Relaxed structures: Pnma BeAl2O4(101) on Pna21 MgSiN2(010)

1 cell of BeAl2O4(101) on 2 of MgSiN2(010), with [010] along [100]; the film is strained by −3.6% and −4.0% in the plane and +2.0% along its normal. The learned potential PET-MAD placed the film on the substrate, for up to three pairs of terminations. DFT then relaxed up to 6 Å on each side of the interface, with the rest of the substrate held and the rest of the film rigid, and the same atoms of each slab alone.

The interface (40 Al, 20 Be, 24 Mg, 48 N, 80 O and 24 Si atoms), relaxed in r2SCAN+rVV10:
236
Lattice="0 5.2609 0 -9.9478 0 0 0 0 53.76" pbc="T T F"
N -7.054 2.103 6.962
N -2.08 2.103 6.962
Mg -5.032 2.171 7.119
Mg -0.058 2.171 7.119
N -9.226 0.272 7.358
N -4.252 0.272 7.358
Si -7.601 0.647 7.455
Si -2.627 0.647 7.455
N -6.746 4.99 8.586
N -1.772 4.99 8.586
Mg -7.473 3.116 8.696
Mg -2.499 3.116 8.696
Si -5.016 4.886 8.758
Si -0.042 4.886 8.758
N -9.571 3.203 8.939
N -4.597 3.203 8.939
N -9.565 0.575 10.178
N -4.591 0.575 10.178
Mg -7.457 0.452 10.42
Mg -2.483 0.452 10.42
Si -5.042 2.266 10.356
Si -0.068 2.266 10.356
N -6.768 2.385 10.549
N -1.795 2.385 10.549
N -9.251 2.888 11.783
N -4.277 2.888 11.783
Si -7.525 3 11.978
Si -2.551 3 11.978
Mg -4.976 4.82 11.961
Mg -0.003 4.82 11.961
N -7.078 4.688 12.171
N -2.104 4.688 12.171
N -7.078 2.057 13.391
N -2.104 2.057 13.391
Si -7.525 0.37 13.583
Si -2.551 0.37 13.583
Mg -4.976 2.189 13.6
Mg -0.003 2.189 13.6
N -9.254 0.257 13.776
N -4.28 0.257 13.776
N -6.767 5.004 15.008
N -1.793 5.004 15.008
Mg -7.463 3.072 15.184
Mg -2.489 3.072 15.184
Si -5.038 4.891 15.201
Si -0.065 4.891 15.201
N -9.565 3.204 15.393
N -4.591 3.204 15.393
N -9.565 0.573 16.613
N -4.591 0.573 16.613
Mg -7.463 0.441 16.823
Mg -2.489 0.441 16.823
Si -5.038 2.261 16.806
Si -0.065 2.261 16.806
N -6.767 2.373 16.998
N -1.793 2.373 16.998
N -9.254 2.888 18.231
N -4.28 2.888 18.231
Si -7.525 3 18.423
Si -2.551 3 18.423
Mg -4.976 4.82 18.406
Mg -0.003 4.82 18.406
N -7.078 4.688 18.616
N -2.104 4.688 18.616
N -7.078 2.057 19.836
N -2.104 2.057 19.836
Si -7.532 0.371 20.039
Si -2.552 0.371 20.041
Mg -4.978 2.18 20.048
Mg -0.006 2.181 20.025
N -4.283 0.249 20.25
N -9.257 0.264 20.217
Mg -2.484 3.107 21.547
N -6.782 5.021 21.484
N -1.791 5.029 21.468
Mg -7.468 3.087 21.586
Si -5.053 4.894 21.689
Si -0.055 4.903 21.661
N -9.559 3.206 21.768
N -4.588 3.197 21.846
N -4.65 0.549 23.123
N -9.533 0.578 23.065
Si -0.035 2.251 23.176
Mg -2.537 0.511 23.304
Si -5.003 2.241 23.252
N -1.764 2.358 23.333
Mg -7.451 0.511 23.363
N -6.723 2.421 23.472
Si -2.552 3.335 24.434
N -9.275 2.972 24.535
Si -7.681 3.303 24.532
N -4.151 2.857 24.622
N -2.076 4.77 25.001
Mg -0.048 4.857 25.134
N -7.192 4.737 25.201
Mg -5.066 4.86 25.35
Be -4.368 2.398 26.195
O -5.18 1.119 26.652
Be -7.717 4.906 26.825
O -5.209 3.557 26.859
O -9.381 4.927 27.038
O -9.789 2.28 27.165
O -3.186 2.293 27.445
Al -6.387 2.298 27.526
Al -1.498 2.284 27.702
O -7.439 0.906 27.901
O -7.468 3.656 27.949
O -3.065 4.913 27.967
Al -4.211 0.927 28.326
Al -9.235 0.972 28.321
Al -9.254 3.609 28.322
Al -4.204 3.637 28.405
O -1.081 1.038 28.915
O -1.086 3.535 28.916
O -5.302 2.26 28.977
O -5.287 4.925 29.2
Al -7.039 4.904 29.541
O -8.88 4.922 29.616
Al -2.074 4.923 29.571
O -9.071 2.286 29.715
Be -0.705 2.284 29.914
O -3.375 0.923 30.139
O -3.382 3.657 30.147
Be -5.96 2.272 30.392
Be -4.303 4.933 30.555
O -6.908 1.03 30.789
O -6.902 3.528 30.787
Be -9.46 4.916 31.098
O -1.155 4.915 31.195
O -1.373 2.284 31.291
Al -8.25 2.284 31.384
Al -3.249 2.284 31.379
O -5.004 2.283 31.723
O -4.887 4.915 32.003
O -9.188 0.889 32.142
O -9.192 3.678 32.142
Al -6.026 0.969 32.513
Al -1.051 0.968 32.511
Al -6.026 3.6 32.512
Al -1.052 3.598 32.512
O -2.862 1.047 32.88
O -2.859 3.518 32.882
O -7.165 2.284 33.021
O -7.047 4.914 33.3
Al -8.807 4.915 33.648
Al -3.801 4.913 33.619
O -0.956 2.286 33.836
O -0.726 4.915 33.753
Be -2.595 2.277 33.899
O -5.144 0.903 34.21
O -5.149 3.663 34.21
Be -7.796 2.284 34.441
Be -6.058 4.912 34.658
O -8.711 1.033 34.888
O -8.707 3.534 34.888
Be -1.312 4.918 35.199
O -3.182 2.281 35.345
O -2.951 4.91 35.262
Al -5.049 2.283 35.451
Al -0.107 2.284 35.479
O -6.809 2.283 35.798
O -6.691 4.915 36.077
O -1.045 0.889 36.217
O -1.049 3.678 36.216
Al -7.831 0.969 36.587
Al -2.856 0.968 36.586
Al -7.831 3.6 36.586
Al -2.857 3.598 36.586
O -4.667 1.047 36.955
O -4.663 3.518 36.956
O -8.969 2.284 37.096
O -8.851 4.914 37.375
Al -5.606 4.913 37.694
Al -0.664 4.915 37.723
O -2.531 4.915 37.828
O -2.76 2.286 37.91
Be -4.4 2.277 37.974
O -6.949 0.903 38.285
O -6.954 3.663 38.284
Be -9.601 2.284 38.515
Be -7.863 4.912 38.733
O -0.568 1.033 38.963
O -0.564 3.534 38.962
O -4.756 4.91 39.336
Be -3.117 4.918 39.273
O -4.987 2.281 39.419
Al -6.854 2.283 39.526
Al -1.912 2.284 39.553
O -8.614 2.283 39.872
O -8.496 4.915 40.152
O -2.85 0.889 40.291
O -2.854 3.678 40.29
Al -9.636 0.969 40.662
Al -4.66 0.968 40.66
Al -9.635 3.6 40.661
Al -4.662 3.598 40.661
O -6.472 1.047 41.029
O -6.468 3.518 41.03
O -0.826 2.284 41.17
O -0.708 4.914 41.449
Al -7.412 4.913 41.783
Al -2.462 4.913 41.806
O -4.335 4.913 41.878
O -4.551 2.282 41.975
Be -6.19 2.282 42.062
O -8.761 0.896 42.369
O -8.761 3.67 42.368
Be -1.414 2.284 42.624
Be -9.713 4.913 42.787
O -2.331 1.022 43.039
O -2.332 3.544 43.039
Be -4.994 4.914 43.255
O -6.579 4.913 43.439
O -6.784 2.283 43.519
Al -8.624 2.282 43.568
Al -3.623 2.283 43.606
O -0.419 2.283 43.978
O -0.427 4.914 44.21
O -4.618 0.897 44.257
O -4.618 3.67 44.257
Al -6.402 0.97 44.825
Al -6.402 3.598 44.825
Al -1.476 1.027 44.851
Al -1.478 3.541 44.851
O -8.229 1.009 45.177
O -2.653 2.283 45.228
O -8.229 3.559 45.178
Al -4.232 4.914 45.486
Al -9.285 4.914 45.685
O -2.543 4.914 45.794
Be -7.889 2.284 46.025
O -5.896 4.914 46.009
O -6.355 2.283 46.069
O -0.491 0.867 46.468
O -0.493 3.699 46.467
Be -1.315 4.914 46.821

The strained slab of Pnma BeAl2O4(101) alone (40 Al, 20 Be and 80 O atoms), relaxed in r2SCAN+rVV10:
140
Lattice="0 5.2609 0 -9.9478 0 0 0 0 33.6" pbc="T T F"
Be -4.396 2.285 6.552
O -5.218 1.072 6.911
O -5.218 3.498 6.911
O -9.299 4.915 7.31
Be -7.767 4.916 7.347
O -9.762 2.285 7.365
O -3.166 2.285 7.587
Al -6.375 2.285 7.692
Al -1.478 2.285 7.884
O -7.428 0.927 8.203
O -7.428 3.643 8.203
O -3.06 4.915 8.15
Al -4.238 0.911 8.524
Al -4.237 3.659 8.524
Al -9.257 0.97 8.551
Al -9.257 3.6 8.551
O -1.093 1.04 9.116
O -1.093 3.53 9.116
O -5.289 2.285 9.171
O -5.292 4.915 9.401
Al -7.033 4.916 9.813
Al -2.085 4.915 9.774
O -9.084 2.285 9.938
O -8.875 4.915 9.861
Be -0.722 2.285 10.124
O -3.382 0.917 10.339
O -3.382 3.653 10.34
Be -5.945 2.285 10.595
Be -4.298 4.916 10.76
O -6.899 1.042 11.013
O -6.899 3.529 11.013
Be -9.466 4.915 11.32
O -1.159 4.915 11.406
O -1.376 2.284 11.504
Al -8.251 2.285 11.603
Al -3.251 2.285 11.579
O -5.003 2.284 11.937
O -4.886 4.915 12.216
O -9.187 0.89 12.356
O -9.191 3.679 12.355
Al -6.025 0.97 12.726
Al -1.05 0.969 12.725
Al -6.025 3.601 12.725
Al -1.052 3.599 12.725
O -2.861 1.048 13.094
O -2.858 3.519 13.095
O -7.164 2.285 13.235
O -7.046 4.915 13.514
Al -3.8 4.914 13.833
Al -8.806 4.916 13.862
O -0.955 2.287 14.049
O -0.725 4.916 13.966
Be -2.594 2.278 14.113
O -5.143 0.904 14.424
O -5.148 3.664 14.423
Be -7.795 2.285 14.654
Be -6.057 4.913 14.872
O -8.71 1.034 15.102
O -8.706 3.535 15.101
Be -1.311 4.919 15.412
O -2.95 4.911 15.475
O -3.181 2.282 15.558
Al -5.048 2.284 15.664
Al -0.106 2.285 15.692
O -6.808 2.284 16.011
O -6.69 4.915 16.291
O -1.044 0.89 16.43
O -1.048 3.679 16.429
Al -7.83 0.97 16.801
Al -2.855 0.969 16.799
Al -7.83 3.601 16.8
Al -2.856 3.599 16.799
O -4.666 1.048 17.168
O -4.662 3.519 17.169
O -8.968 2.285 17.309
O -8.85 4.915 17.588
Al -5.605 4.914 17.907
Al -0.663 4.916 17.936
O -2.53 4.916 18.041
O -2.759 2.287 18.124
Be -4.399 2.278 18.187
O -6.948 0.904 18.498
O -6.953 3.664 18.497
Be -9.6 2.285 18.729
Be -7.862 4.913 18.946
O -0.567 1.034 19.176
O -0.563 3.535 19.176
O -4.755 4.911 19.549
Be -3.116 4.919 19.487
O -4.986 2.282 19.633
Al -6.853 2.284 19.739
Al -1.911 2.285 19.767
O -8.613 2.284 20.085
O -8.495 4.915 20.365
O -2.849 0.89 20.505
O -2.853 3.679 20.504
Al -9.635 0.97 20.875
Al -4.66 0.969 20.874
Al -9.634 3.601 20.874
Al -4.661 3.599 20.874
O -6.471 1.048 21.243
O -6.467 3.519 21.244
O -0.825 2.285 21.384
O -0.707 4.915 21.663
Al -7.411 4.914 21.996
Al -2.461 4.914 22.02
O -4.334 4.914 22.091
O -4.55 2.283 22.188
Be -6.189 2.283 22.276
O -8.76 0.897 22.582
O -8.76 3.671 22.582
Be -1.413 2.285 22.837
Be -9.712 4.914 23.001
O -2.33 1.023 23.252
O -2.331 3.545 23.253
Be -4.993 4.915 23.468
O -6.783 2.284 23.732
O -6.578 4.914 23.652
Al -8.623 2.283 23.781
Al -3.622 2.284 23.82
O -0.418 2.284 24.191
O -0.426 4.915 24.423
O -4.617 0.898 24.47
O -4.617 3.671 24.47
Al -6.401 0.971 25.038
Al -6.401 3.599 25.038
Al -1.475 1.028 25.065
Al -1.477 3.542 25.065
O -8.228 1.01 25.391
O -2.652 2.284 25.441
O -8.228 3.56 25.391
Al -4.231 4.915 25.699
Al -9.284 4.915 25.899
O -2.542 4.915 26.007
Be -7.888 2.285 26.238
O -5.895 4.915 26.223
O -6.354 2.284 26.283
O -0.49 0.868 26.681
O -0.492 3.7 26.681
Be -1.313 4.915 27.034

The interface (40 Al, 20 Be, 24 Mg, 48 N, 80 O and 24 Si atoms), relaxed in r2SCAN+rVV10:
236
Lattice="0 5.2609 0 -9.9478 0 0 0 0 53.76" pbc="T T F"
N -9.279 2.891 7.033
N -4.306 2.891 7.033
Mg -5.025 4.757 7.188
Mg -0.051 4.757 7.188
Si -7.742 3.144 7.513
Si -2.768 3.144 7.513
N -7.038 4.677 7.455
N -2.064 4.677 7.455
N -7.064 2.048 8.637
N -2.09 2.048 8.637
Si -7.532 0.367 8.822
Si -2.558 0.367 8.822
Mg -5.009 2.175 8.805
Mg -0.035 2.175 8.805
N -9.258 0.256 9.008
N -4.284 0.256 9.008
N -6.772 5.019 10.261
N -1.798 5.019 10.261
Si -5.041 4.893 10.44
Si -0.067 4.893 10.44
Mg -7.464 3.079 10.46
Mg -2.49 3.079 10.46
N -9.575 3.203 10.634
N -4.601 3.203 10.634
N -9.567 0.576 11.854
N -4.593 0.576 11.854
Mg -7.463 0.441 12.068
Mg -2.489 0.441 12.068
Si -5.038 2.261 12.051
Si -0.065 2.261 12.051
N -6.767 2.373 12.243
N -1.793 2.373 12.243
N -9.254 2.888 13.476
N -4.28 2.888 13.476
Si -7.525 3 13.668
Si -2.551 3 13.668
Mg -4.976 4.82 13.651
Mg -0.003 4.82 13.651
N -7.078 4.688 13.861
N -2.104 4.688 13.861
N -7.078 2.057 15.081
N -2.104 2.057 15.081
Si -7.525 0.37 15.274
Si -2.551 0.37 15.274
Mg -4.976 2.189 15.29
Mg -0.003 2.189 15.29
N -9.254 0.257 15.466
N -4.28 0.257 15.466
N -6.767 5.004 16.698
N -1.793 5.004 16.698
Mg -7.463 3.072 16.874
Mg -2.489 3.072 16.874
Si -5.038 4.891 16.891
Si -0.065 4.891 16.891
N -9.565 3.204 17.084
N -4.591 3.204 17.084
N -9.565 0.573 18.303
N -4.591 0.573 18.303
Mg -7.463 0.441 18.513
Mg -2.489 0.441 18.513
Si -5.038 2.261 18.496
Si -0.065 2.261 18.496
N -6.767 2.373 18.689
N -1.793 2.373 18.689
N -9.254 2.888 19.921
N -4.28 2.888 19.921
Si -7.533 2.993 20.124
Si -2.549 3.013 20.133
Mg -4.984 4.783 20.088
Mg -0.009 4.813 20.073
N -7.073 4.673 20.326
N -2.096 4.704 20.337
N -7.13 2.032 21.519
Mg -5.062 2.062 21.59
N -2.111 2.102 21.586
Si -7.555 0.352 21.745
Mg -9.915 2.207 21.72
N -9.288 0.259 21.847
Si -2.542 0.399 21.761
N -4.272 0.196 21.901
N -6.811 5.055 23.211
N -1.774 5.086 23.237
N -4.832 3.042 23.279
Mg -2.728 3.254 23.326
Si -5.11 4.784 23.275
Si -0.024 4.944 23.308
Mg -7.229 3.015 23.447
N -9.439 3.274 23.484
N -9.438 0.631 24.619
N -4.47 0.274 24.712
Si -4.915 1.999 24.727
Si -9.861 2.23 24.706
Mg -2.383 0.917 25.141
N -6.435 2.314 25.379
O -3.534 2.721 25.35
Mg -7.568 0.486 25.481
N -1.005 2.501 25.893
Be -3.907 4.249 25.918
O -2.622 4.929 26.587
Be -0.16 1.45 27.027
Al -6.388 3.11 27.042
O -8.003 3.98 27.02
O -8.452 1.375 27.1
Al -1.285 3.868 27.284
O -4.713 3.868 27.364
O -4.75 1.305 27.806
O -0.389 0.049 27.861
O -0.408 2.569 28.197
Al -3.652 5.23 28.224
Al -8.466 5.24 28.297
Al -8.56 2.617 28.425
Al -3.786 2.606 28.459
O -6.741 2.62 28.767
O -2.536 3.843 28.774
O -6.763 5.183 28.849
O -2.586 1.264 29.067
Al -5.822 1.209 29.516
Al -0.814 1.265 29.518
O -8.913 1.244 29.628
O -8.657 3.912 29.682
Be -7.003 3.943 29.735
O -4.447 5.231 30.038
O -4.497 2.489 30.113
Be -1.886 3.865 30.272
Be -3.542 1.213 30.484
O -0.966 5.118 30.701
O -0.963 2.631 30.756
Be -8.325 1.247 31.058
O -6.679 1.261 31.152
O -6.458 3.885 31.206
Al -9.533 3.885 31.316
Al -4.604 3.893 31.337
O -2.846 3.884 31.656
O -2.964 1.254 31.936
O -8.606 0.018 32.074
O -8.61 2.49 32.075
Al -6.8 2.569 32.444
Al -1.824 2.57 32.446
Al -6.798 5.199 32.444
Al -1.825 5.201 32.444
O -4.989 2.648 32.813
O -4.992 5.119 32.814
O -0.686 3.885 32.954
O -0.804 1.254 33.233
Al -8.991 1.255 33.581
Al -4.05 1.252 33.552
O -7.125 1.255 33.686
O -6.895 3.886 33.769
Be -5.256 3.878 33.832
O -2.702 0.003 34.142
O -2.706 2.504 34.143
Be -0.054 3.885 34.373
Be -1.792 1.252 34.591
O -9.087 2.634 34.821
O -9.091 5.135 34.821
Be -6.538 1.258 35.132
O -4.899 1.25 35.194
O -4.669 3.882 35.277
Al -7.744 3.885 35.412
Al -2.802 3.884 35.384
O -1.041 3.884 35.73
O -1.159 1.254 36.01
O -6.801 0.018 36.149
O -6.805 2.49 36.15
Al -4.995 2.569 36.519
Al -0.019 2.57 36.52
Al -4.993 5.199 36.519
Al -0.02 5.201 36.519
O -3.184 2.648 36.888
O -3.187 5.119 36.889
O -8.829 3.885 37.028
O -8.947 1.254 37.308
Al -2.245 1.252 37.627
Al -7.187 1.255 37.655
O -5.32 1.255 37.76
O -5.09 3.886 37.843
Be -3.451 3.878 37.906
O -0.897 0.003 38.217
O -0.902 2.504 38.218
Be -8.197 3.885 38.448
Be -9.935 1.252 38.666
O -7.282 2.634 38.896
O -7.287 5.135 38.895
Be -4.733 1.258 39.206
O -3.095 1.25 39.269
O -2.864 3.882 39.352
Al -5.939 3.885 39.486
Al -0.997 3.884 39.458
O -9.184 3.884 39.805
O -9.302 1.254 40.084
O -4.996 0.018 40.223
O -5 2.49 40.224
Al -8.162 2.57 40.595
Al -3.19 2.569 40.593
Al -8.163 5.201 40.593
Al -3.188 5.199 40.593
O -1.379 2.648 40.962
O -1.382 5.119 40.963
O -7.024 3.885 41.103
O -7.142 1.254 41.382
Al -5.389 1.252 41.739
Al -0.439 1.252 41.715
O -3.515 1.253 41.81
O -3.3 3.883 41.907
Be -1.661 3.883 41.995
O -9.037 0.01 42.301
O -9.037 2.496 42.301
Be -6.436 3.884 42.557
Be -8.085 1.253 42.72
O -5.52 2.623 42.972
O -5.519 5.145 42.972
Be -2.856 1.254 43.187
O -1.272 1.253 43.372
Al -9.174 3.883 43.501
Al -4.228 3.884 43.539
O -1.066 3.884 43.451
O -7.431 3.884 43.911
O -7.424 1.253 44.142
O -3.232 0.01 44.19
O -3.232 2.497 44.19
Al -6.374 2.628 44.784
Al -1.449 2.571 44.758
Al -6.373 5.141 44.784
Al -1.448 5.199 44.758
O -9.569 2.61 45.11
O -9.569 5.159 45.111
O -5.198 3.884 45.161
Al -3.618 1.253 45.419
Al -8.514 1.254 45.618
O -5.307 1.254 45.727
O -1.955 1.254 45.942
Be -9.909 3.885 45.957
O -1.496 3.884 46.002
O -7.357 0.038 46.4
O -7.359 2.467 46.401
Be -6.536 1.254 46.753
